Relaxed structures: YCu2Ni2In

In YCu2Ni2In, every Y atom was replaced by Sc, Zr, Nd or Lu. Each began in the structure of YCu2Ni2In, and the atoms and the lattice relaxed within its symmetry.

YCu2Ni2In (P-4m2), relaxed in r2SCAN (VASP):
{"group": "P-4m2", "cell": {"a": 5.015, "c": 7.089}, "sites": [["Cu", "4j", 0, 0.2506, 0.3734], ["In", "2g", 0, 0.5, 0.7595], ["Ni", "4k", 0.2544, 0.5, 0.1224], ["Y", "1a", 0, 0, 0], ["Y", "1c", 0.5, 0.5, 0.5]]}

YCu2Ni2In (P-4m2), relaxed in PBEsol (VASP):
{"group": "P-4m2", "cell": {"a": 4.982, "c": 7.039}, "sites": [["Cu", "4j", 0, 0.2507, 0.3735], ["In", "2g", 0, 0.5, 0.7597], ["Ni", "4k", 0.2539, 0.5, 0.1226], ["Y", "1a", 0, 0, 0], ["Y", "1c", 0.5, 0.5, 0.5]]}

ScCu2Ni2In (P-4m2), relaxed in PBEsol (VASP):
{"group": "P-4m2", "cell": {"a": 4.879, "c": 6.889}, "sites": [["Cu", "4j", 0, 0.2516, 0.3735], ["In", "2g", 0, 0.5, 0.7586], ["Ni", "4k", 0.2525, 0.5, 0.1237], ["Sc", "1a", 0, 0, 0], ["Sc", "1c", 0.5, 0.5, 0.5]]}

ZrCu2Ni2In (P-4m2), relaxed in PBEsol (VASP):
{"group": "P-4m2", "cell": {"a": 4.892, "c": 6.9}, "sites": [["Cu", "4j", 0, 0.2522, 0.374], ["In", "2g", 0, 0.5, 0.7566], ["Ni", "4k", 0.2526, 0.5, 0.1248], ["Zr", "1a", 0, 0, 0], ["Zr", "1c", 0.5, 0.5, 0.5]]}

LuCu2Ni2In (P-4m2), relaxed in PBEsol (VASP):
{"group": "P-4m2", "cell": {"a": 4.943, "c": 6.974}, "sites": [["Cu", "4j", 0, 0.2512, 0.3735], ["In", "2g", 0, 0.5, 0.7597], ["Lu", "1a", 0, 0, 0], ["Lu", "1c", 0.5, 0.5, 0.5], ["Ni", "4k", 0.253, 0.5, 0.1232]]}

ZrCu2Ni2In (P-4m2), held on the lattice of YCu2Ni2In, relaxed in r2SCAN (VASP):
{"group": "P-4m2", "cell": {"a": 5.015, "c": 7.089}, "sites": [["Cu", "4j", 0, 0.2528, 0.3731], ["In", "2g", 0, 0.5, 0.7572], ["Ni", "4k", 0.2534, 0.5, 0.1246], ["Zr", "1a", 0, 0, 0], ["Zr", "1c", 0.5, 0.5, 0.5]]}

ZrCu2Ni2In (P-4m2), held on the lattice of YCu2Ni2In, relaxed in PBEsol (VASP):
{"group": "P-4m2", "cell": {"a": 4.982, "c": 7.039}, "sites": [["Cu", "4j", 0, 0.2526, 0.3734], ["In", "2g", 0, 0.5, 0.7576], ["Ni", "4k", 0.2529, 0.5, 0.1247], ["Zr", "1a", 0, 0, 0], ["Zr", "1c", 0.5, 0.5, 0.5]]}
